Relaxed surfaces of Th3BeFe14 (P-62m)

Miller indices refer to the conventional cell with roughly a = 8.8 Å, c = 4.0 Å. A slab's termination, or an adsorbate's site, needn't be the most stable one. Unless it was free, the lattice is the bulk crystal's, which may come from another functional.

A (11-20) slab (3 Be, 42 Fe and 9 Th atoms, net moment 101.2 μB), relaxed in r2SCAN with the first 18 atoms held:
54
Lattice="4.0407 0 0 0 15.2683 0 0 0 27.4052" pbc="T T F"
Fe 0 2.545 12.218
Be 0 7.634 12.218
Fe 0 12.724 12.218
Fe 2.02 3.832 12.949
Fe 2.02 6.389 12.936
Fe 2.02 8.879 12.936
Fe 2.02 11.436 12.949
Fe 2.02 1.268 12.967
Fe 2.02 14.001 12.967
Fe 0 5.148 13.653
Fe 0 10.121 13.653
Fe 0 0 13.754
Th 0 2.561 15.146
Fe 2.02 5.1 15.144
Fe 2.02 10.169 15.144
Th 0 12.707 15.146
Fe 2.02 0 15.188
Th 0 7.634 15.175
Fe 0 5.069 7.81
Fe 0 10.2 7.81
Be 0 0 7.991
Fe 2.02 1.217 8.53
Fe 2.02 14.051 8.53
Fe 2.02 3.831 8.588
Fe 2.02 6.334 8.585
Fe 2.02 8.935 8.585
Fe 2.02 11.437 8.588
Fe 0 2.487 9.136
Fe 0 12.781 9.136
Fe 0 7.634 9.208
Fe 2.02 2.537 10.708
Th 0 5.077 10.724
Fe 2.02 7.634 10.741
Th 0 10.191 10.724
Fe 2.02 12.731 10.708
Th 0 0 10.782
Fe 0 5.093 16.639
Fe 0 10.175 16.639
Be 0 0 16.669
Fe 2.02 1.208 17.413
Fe 2.02 3.848 17.415
Fe 2.02 6.353 17.398
Fe 2.02 8.915 17.398
Fe 2.02 11.42 17.415
Fe 2.02 14.06 17.413
Fe 0 2.503 17.951
Fe 0 12.765 17.951
Fe 0 7.634 18.082
Fe 2.02 2.489 19.392
Fe 2.02 12.779 19.392
Th 0 5.047 19.502
Fe 2.02 7.634 19.465
Th 0 10.222 19.502
Th 0 0 19.556

A (11-20) slab (3 Be, 42 Fe and 9 Th atoms, net moment 101.1 μB), relaxed in r2SCAN with the first 18 atoms held:
54
Lattice="4.0407 0 0 0 15.2683 0 0 0 27.4522" pbc="T T F"
Th 0 2.561 12.219
Fe 2.02 5.1 12.218
Th 0 7.634 12.248
Fe 2.02 10.169 12.218
Th 0 12.707 12.219
Fe 2.02 0 12.261
Be 0 0 13.698
Fe 0 5.089 13.698
Fe 0 10.179 13.698
Fe 2.02 1.245 14.417
Fe 2.02 3.802 14.43
Fe 2.02 6.367 14.447
Fe 2.02 8.902 14.447
Fe 2.02 11.466 14.43
Fe 2.02 14.023 14.417
Fe 0 2.486 15.134
Fe 0 12.782 15.134
Fe 0 7.634 15.235
Th 0 0 7.912
Th 0 5.138 7.873
Th 0 10.13 7.873
Fe 2.02 2.565 7.973
Fe 2.02 7.634 7.994
Fe 2.02 12.704 7.973
Fe 0 2.574 9.369
Be 0 7.634 9.371
Fe 0 12.695 9.369
Fe 2.02 1.253 10
Fe 2.02 3.866 9.997
Fe 2.02 6.368 9.952
Fe 2.02 8.9 9.952
Fe 2.02 11.402 9.997
Fe 2.02 14.015 10
Fe 0 5.159 10.717
Fe 0 10.109 10.717
Fe 0 0 10.796
Th 0 0 16.672
Fe 2.02 2.547 16.657
Th 0 5.097 16.659
Fe 2.02 7.634 16.694
Th 0 10.171 16.659
Fe 2.02 12.721 16.657
Fe 0 2.539 18.204
Fe 0 12.729 18.204
Be 0 7.634 18.361
Fe 2.02 1.246 18.829
Fe 2.02 3.865 18.808
Fe 2.02 6.347 18.771
Fe 2.02 8.921 18.771
Fe 2.02 11.403 18.808
Fe 2.02 14.023 18.829
Fe 0 0 19.628
Fe 0 5.115 19.569
Fe 0 10.153 19.569

A (10-10) slab (2 Be, 28 Fe and 6 Th atoms, net moment 66 μB), relaxed in r2SCAN with the first 14 atoms held:
36
Lattice="4.0407 0 0 0 8.8151 0 0 0 30.911" pbc="T T F"
Fe 2.02 3.676 12.88
Fe 2.02 8.084 12.91
Th 0 1.479 14.15
Fe 0 4.408 14.167
Fe 2.02 5.888 14.177
Fe 0 7.38 14.225
Fe 2.02 3.658 15.444
Fe 2.02 8.096 15.467
Be 0 0 16.712
Fe 2.02 1.437 16.712
Fe 0 2.871 16.712
Th 0 5.858 16.712
Fe 2.02 3.658 17.979
Fe 2.02 8.096 17.957
Fe 2.02 7.992 7.969
Th 0 1.439 9.047
Fe 2.02 5.774 9.086
Be 0 4.542 9.25
Fe 0 7.209 9.178
Fe 2.02 3.643 10.281
Fe 2.02 8.073 10.337
Fe 2.02 1.483 11.536
Fe 0 2.957 11.534
Fe 0 0.017 11.608
Th 0 5.877 11.699
Th 0 1.452 19.25
Fe 0 7.331 19.218
Fe 0 4.429 19.266
Fe 2.02 5.883 19.287
Fe 2.02 3.694 20.53
Fe 2.02 8.068 20.521
Fe 0 0.049 21.69
Fe 2.02 1.49 21.75
Fe 0 2.958 21.768
Th 0 5.906 21.821
Fe 2.02 3.685 22.931

A (30-31) slab (5 Be, 70 Fe and 15 Th atoms, net moment 167.9 μB), relaxed in r2SCAN with the first 21 atoms held:
90
Lattice="8.8151 0 0 4.4076 14.3257 0 0 0 26.3777" pbc="T T F"
Fe 2.927 3.778 12.108
Fe 7.378 8.548 12.117
Fe 11.742 13.318 12.125
Fe 10.251 5.513 13.144
Th 2.929 0.716 13.179
Fe 5.843 0.676 13.242
Fe 8.815 0.707 13.193
Fe 5.139 3.087 13.206
Fe 9.547 3.103 13.18
Fe 4.408 5.482 13.193
Th 7.336 5.473 13.207
Fe 5.157 7.872 13.189
Fe 9.534 7.884 13.17
Fe 5.944 10.257 13.193
Be 8.815 10.257 13.193
Th 11.773 10.257 13.193
Fe 5.157 12.642 13.197
Fe 9.534 12.63 13.216
Fe 7.334 2.411 14.279
Fe 2.927 7.197 14.261
Fe 7.378 11.967 14.27
Fe 7.362 1.741 8.008
Fe 2.915 6.487 7.968
Fe 5.188 1.019 8.936
Th 2.959 3.597 8.886
Fe 5.117 5.791 8.94
Fe 9.549 5.766 8.943
Th 7.336 8.297 8.877
Fe 5.861 13.014 8.936
Th 11.742 13.105 8.901
Fe 0.671 1.089 8.955
Fe 6.019 3.421 8.988
Be 8.682 3.466 8.997
Fe 4.382 8.158 8.982
Fe 9.585 10.532 8.99
Fe 5.108 10.561 8.975
Fe 8.797 12.961 8.977
Fe 10.275 8.111 9.057
Fe 2.926 0.338 9.964
Fe 7.377 5.172 9.995
Fe 11.753 9.9 9.958
Fe 1.487 2.121 10.966
Fe 4.371 2.082 10.995
Fe 5.142 4.45 11.03
Fe 9.545 4.489 11.008
Fe 5.966 6.855 11.009
Be 8.781 6.882 11.018
Fe 5.175 9.221 11.045
Fe 9.487 9.217 11.038
Fe 4.38 11.619 11.036
Fe 5.123 14.003 11.021
Fe 9.561 13.99 11.039
Th 7.338 2.056 11.101
Th 2.945 6.827 11.076
Th 7.341 11.628 11.058
Fe 10.308 11.602 11.05
Fe 5.15 1.677 15.339
Th 2.92 4.13 15.27
Fe 9.553 6.54 15.341
Th 7.335 8.889 15.34
Fe 10.303 8.926 15.326
Fe 5.178 11.3 15.346
Th 11.77 13.687 15.308
Fe 0.744 1.759 15.369
Fe 5.867 4.053 15.44
Fe 8.765 4.12 15.379
Fe 5.111 6.518 15.363
Fe 4.371 8.901 15.354
Fe 9.49 11.305 15.352
Be 8.78 13.635 15.368
Fe 5.982 13.666 15.391
Fe 2.983 1.055 16.387
Fe 7.302 5.858 16.426
Fe 11.758 10.625 16.427
Be 4.395 2.723 17.273
Fe 10.289 12.413 17.331
Fe 0.735 0.423 17.449
Fe 5.148 0.435 17.425
Fe 1.651 2.798 17.409
Fe 5.074 5.129 17.408
Fe 9.505 5.203 17.386
Fe 8.793 7.577 17.4
Fe 5.086 9.962 17.419
Fe 9.617 9.983 17.406
Fe 4.394 12.382 17.403
Th 7.379 2.59 17.484
Th 2.905 7.402 17.458
Fe 5.818 7.51 17.462
Th 7.348 12.23 17.517
Fe 11.74 14.047 18.419

A (21-30) slab (4 Be, 56 Fe and 12 Th atoms, net moment 135.1 μB), relaxed in r2SCAN with the first 26 atoms held:
72
Lattice="4.0407 0 0 0 23.3227 0 0 0 28.138" pbc="T T F"
Fe 2.02 11.371 12.15
Fe 2.02 23.052 12.172
Be 0 16.659 12.64
Fe 2.02 20.531 12.64
Fe 0 1.123 12.706
Th 0 8.888 12.659
Fe 2.02 6.394 13.108
Fe 2.02 18.017 13.11
Th 0 3.902 13.589
Fe 0 11.661 13.602
Fe 2.02 15.572 13.581
Fe 0 19.372 13.58
Fe 2.02 1.394 14.114
Fe 2.02 13.064 14.077
Fe 0 14.489 14.519
Fe 0 6.664 14.563
Fe 2.02 10.549 14.579
Th 0 22.194 14.557
Fe 2.02 19.701 15.035
Fe 2.02 8.059 15.058
Be 0 1.666 15.525
Fe 2.02 5.538 15.525
Th 0 17.218 15.544
Fe 0 9.453 15.591
Fe 2.02 3.024 15.996
Fe 2.02 14.723 15.993
Fe 0 18.307 7.859
Fe 2.02 22.102 7.941
Fe 2.02 19.664 8.397
Fe 0 13.284 8.807
Fe 2.02 17.213 8.839
Fe 0 21.042 8.831
Fe 2.02 14.674 9.327
Fe 2.02 3.14 9.437
Th 0 0.591 9.716
Fe 0 16.062 9.702
Fe 2.02 12.234 9.809
Be 0 8.352 9.926
Fe 2.02 9.679 10.197
Fe 2.02 21.401 10.245
Fe 0 11.028 10.606
Fe 2.02 7.306 10.731
Th 0 18.844 10.73
Fe 0 3.373 10.804
Fe 2.02 4.768 11.22
Fe 2.02 16.355 11.199
Fe 0 6.139 11.456
Fe 2.02 2.196 11.656
Th 0 13.86 11.665
Fe 0 21.674 11.704
Fe 0 4.374 16.356
Th 0 12.265 16.439
Fe 2.02 0.662 16.536
Fe 0 19.987 16.498
Fe 2.02 9.656 17.001
Fe 2.02 21.351 17.039
Fe 0 22.777 17.276
Th 0 7.162 17.433
Fe 0 15.001 17.447
Fe 2.02 18.886 17.471
Fe 2.02 4.616 17.758
Fe 2.02 16.367 17.936
Be 0 10.134 18.218
Th 0 2.217 18.374
Fe 0 17.769 18.398
Fe 2.02 13.88 18.464
Fe 2.02 23.066 18.701
Fe 2.02 11.28 18.76
Fe 0 12.669 19.196
Th 0 20.58 19.307
Fe 2.02 18.051 19.749
Th 0 15.567 20.156

A (11-21) slab (4 Be, 56 Fe and 12 Th atoms, net moment 133.2 μB), relaxed in r2SCAN with the first 30 atoms held:
72
Lattice="9.6971 0 0 -2.323 9.4148 0 0 0 27.9861" pbc="T T F"
Th 7.714 1.621 12.25
Fe 6.546 6.339 12.246
Th -0.274 7.877 12.25
Fe 4.586 7.874 12.246
Fe 4.89 0.029 12.254
Fe 2.863 1.6 12.266
Fe 0.867 3.163 12.266
Th 3.707 4.733 12.269
Fe -1.143 4.755 12.254
Fe 5.051 2.322 13.249
Fe 1.044 5.46 13.249
Be 6.735 8.599 13.249
Fe 6.558 4.262 13.738
Fe 2.567 7.388 13.738
Fe 0.856 1.093 13.767
Fe 8.04 6.232 14.219
Fe 4.125 9.299 14.219
Fe 2.349 3 14.287
Th 3.733 0.612 15.228
Fe 8.593 0.609 15.224
Fe 6.574 2.179 15.233
Fe 4.547 3.75 15.245
Th -0.3 3.771 15.228
Fe 2.551 5.313 15.245
Fe 0.54 6.905 15.233
Th 5.391 6.882 15.248
Fe -1.467 8.489 15.224
Be 1.044 1.333 16.228
Fe 6.735 4.472 16.228
Fe 2.728 7.61 16.228
Fe 4.85 6.192 8.054
Fe 6.293 8.034 8.514
Fe 6.857 2.611 9.341
Th 7.869 5.691 9.276
Fe 0.893 7.283 9.341
Th 3.641 9.003 9.276
Fe 8.809 0.962 9.37
Th 2.133 2.723 9.407
Fe 4.92 4.263 9.419
Fe 2.96 5.798 9.419
Fe -1.177 8.783 9.37
Be 5.128 6.547 10.305
Fe 3.311 0.127 10.351
Fe -0.67 3.246 10.351
Fe 4.839 2.083 10.71
Fe 0.863 5.197 10.71
Fe 6.548 8.36 10.808
Fe 0.712 0.909 11.249
Fe 6.396 4.053 11.246
Fe 2.403 7.181 11.246
Fe 6.56 0.143 16.719
Fe -1.432 6.403 16.719
Fe 2.541 3.244 16.788
Fe 8.05 2.034 17.216
Fe 4.101 5.236 17.17
Fe 0.047 8.303 17.216
Fe 2.489 1.137 18.147
Fe 0.508 2.689 18.147
Th 5.254 2.878 18.227
Fe 8.271 4.344 18.191
Th 1.535 5.79 18.227
Fe 6.294 5.965 18.179
Fe 4.284 7.539 18.179
Th 7.042 8.991 18.248
Fe 2.236 9.07 18.191
Fe 6.613 0.468 19.125
Fe -1.13 6.533 19.125
Be 2.325 2.968 19.383
Fe 8.159 2.363 19.577
Fe 0.34 8.488 19.577
Fe 3.91 1.142 20.007
Fe 0.173 4.07 20.007

A (21-31) slab (5 Be, 70 Fe and 15 Th atoms, net moment 167.3 μB), relaxed in r2SCAN with the first 36 atoms held:
90
Lattice="9.6971 0 0 -0.6393 11.9418 0 0 0 26.9865" pbc="T T F"
Fe 7.374 2.61 11.349
Fe 8.897 4.599 11.342
Fe 0.757 6.569 11.331
Th 3.707 10.585 11.339
Fe 8.554 10.568 11.36
Fe 0.884 9.044 11.74
Fe 3.19 1.572 12.121
Fe 4.672 3.6 12.096
Fe 2.903 7.522 12.123
Th 7.74 7.526 12.127
Fe 1.044 11.513 12.132
Fe 4.863 6.035 12.506
Th 2.023 4.486 12.93
Fe 6.87 4.503 12.91
Be 5.051 8.474 12.915
Fe 6.546 10.452 12.94
Fe 8.679 0.486 12.968
Fe 8.881 2.965 13.318
Fe 1.18 1.451 13.708
Th 6.03 1.468 13.687
Fe 9.058 5.435 13.697
Fe 0.884 7.423 13.69
Fe 2.441 9.394 13.679
Fe 2.567 11.869 14.088
Fe 6.356 6.424 14.444
Fe 3.367 2.396 14.48
Fe 4.874 4.397 14.469
Fe 4.586 10.347 14.472
Th -0.274 10.351 14.475
Fe 6.546 8.86 14.855
Fe 8.869 1.334 15.288
Fe 0.666 3.311 15.317
Th 3.707 7.31 15.278
Fe 8.554 7.328 15.258
Be 6.735 11.298 15.263
Fe 0.867 5.79 15.667
Fe 1.401 0.472 8.07
Fe 2.849 10.809 8.27
Fe 3.128 4.83 8.38
Th 7.832 10.824 8.392
Be 1.825 2.822 8.5
Fe 4.529 6.823 8.468
Fe 4.804 9.264 8.736
Th 1.94 7.884 8.975
Fe 7.27 1.685 9.106
Fe 8.947 3.654 9.052
Fe 6.819 7.727 9.073
Fe 5.022 11.721 9.057
Fe 8.878 6.175 9.429
Fe 3.106 0.872 9.578
Fe 0.854 10.664 9.737
Fe 1.252 4.73 9.803
Th 6.122 4.76 9.754
Fe 9.007 8.641 9.88
Fe 3.256 3.276 10.21
Th 0.39 1.643 10.643
Fe 5.203 1.68 10.579
Be 3.372 5.742 10.563
Fe 4.852 7.627 10.615
Fe 6.381 9.628 10.583
Fe 7.213 0.125 10.952
Fe 4.745 0.266 16.049
Th 7.745 4.267 16.036
Fe 2.868 4.275 16.068
Fe 1.036 8.257 16.078
Fe 2.562 10.255 16.062
Fe 4.88 2.769 16.442
Th 1.974 1.235 16.766
Fe 6.875 1.217 16.81
Fe 5.054 5.213 16.845
Fe 6.586 7.215 16.801
Fe 8.069 9.207 16.81
Fe 8.187 11.681 17.215
Fe 0.849 4.137 17.617
Fe 2.398 6.151 17.59
Th 5.347 10.099 17.649
Fe 0.545 10.156 17.624
Be 8.903 2.072 17.726
Fe 2.573 8.64 17.991
Fe 4.829 1.215 18.293
Fe 6.453 3.118 18.313
Fe 4.593 7.109 18.339
Fe 2.63 11.16 18.331
Th -0.261 6.963 18.393
Fe 6.627 5.571 18.694
Fe 0.601 0.181 18.988
Th 3.603 3.942 18.964
Fe 8.546 4.039 19.041
Fe 6.815 8.002 19.048
Fe 8.317 10.044 19.056

A (20-21) slab (4 Be, 56 Fe and 12 Th atoms, net moment 134.4 μB), relaxed in r2SCAN with the first 27 atoms held:
72
Lattice="8.8151 0 0 4.4076 11.117 0 0 0 26.7081" pbc="T T F"
Fe 0.749 0.034 11.506
Fe 5.126 0.018 11.522
Fe 2.927 5.603 11.495
Fe 5.843 2.34 12.007
Th 2.929 2.391 11.953
Fe 8.815 2.38 11.965
Fe 5.139 4.712 12.438
Fe 9.547 4.732 12.416
Fe 7.378 10.281 12.427
Fe 10.251 7.104 12.847
Fe 4.408 7.064 12.89
Th 7.336 7.053 12.902
Fe 5.157 9.41 13.349
Fe 9.534 9.426 13.332
Fe 7.334 3.841 13.36
Fe 1.536 0.632 13.814
Be 4.408 0.632 13.814
Th 7.365 0.632 13.814
Fe 5.126 2.956 14.297
Fe 9.564 2.971 14.28
Fe 11.742 8.54 14.269
Th 2.929 5.328 14.727
Fe 8.815 5.317 14.739
Fe 5.843 5.277 14.782
Fe 2.97 2.101 15.202
Fe 5.139 7.649 15.213
Fe 9.547 7.67 15.191
Fe 11.739 9.058 7.946
Fe 6.164 6.029 8.389
Th 2.975 6.123 8.451
Be 8.722 6.087 8.525
Fe 5.107 8.233 8.795
Fe 9.593 8.216 8.813
Fe 2.93 2.686 8.868
Th 7.344 10.695 9.177
Fe 4.363 10.536 9.263
Fe 10.323 10.479 9.339
Fe 5.11 1.728 9.697
Fe 0.778 1.764 9.69
Fe 7.401 7.451 9.712
Fe 4.399 4.126 10.106
Fe 10.26 4.192 10.052
Th 7.34 4.136 10.151
Fe 7.341 0.911 10.607
Fe 5.154 6.474 10.551
Fe 9.562 6.55 10.58
Fe 5.948 8.853 11.021
Be 8.801 8.878 11.043
Th 11.769 8.827 11.105
Th 7.342 9.975 15.636
Fe 4.376 9.979 15.677
Fe 10.328 9.987 15.673
Fe 0.764 1.235 16.114
Fe 5.101 1.241 16.122
Fe 7.34 6.802 16.163
Be 4.385 3.51 16.538
Fe 1.535 3.556 16.588
Th 7.345 3.609 16.586
Fe 7.352 0.401 17.018
Fe 5.085 5.886 17.03
Fe 9.603 5.968 17.058
Fe 8.81 8.294 17.442
Th 11.755 8.075 17.517
Fe 5.86 8.233 17.481
Fe 2.955 4.925 17.864
Fe 5.093 10.643 17.879
Fe 9.612 10.659 17.864
Fe 5.842 1.91 18.28
Fe 8.828 1.867 18.341
Th 2.934 1.698 18.37
Fe 5.014 4.149 18.721
Fe 9.646 4.197 18.766
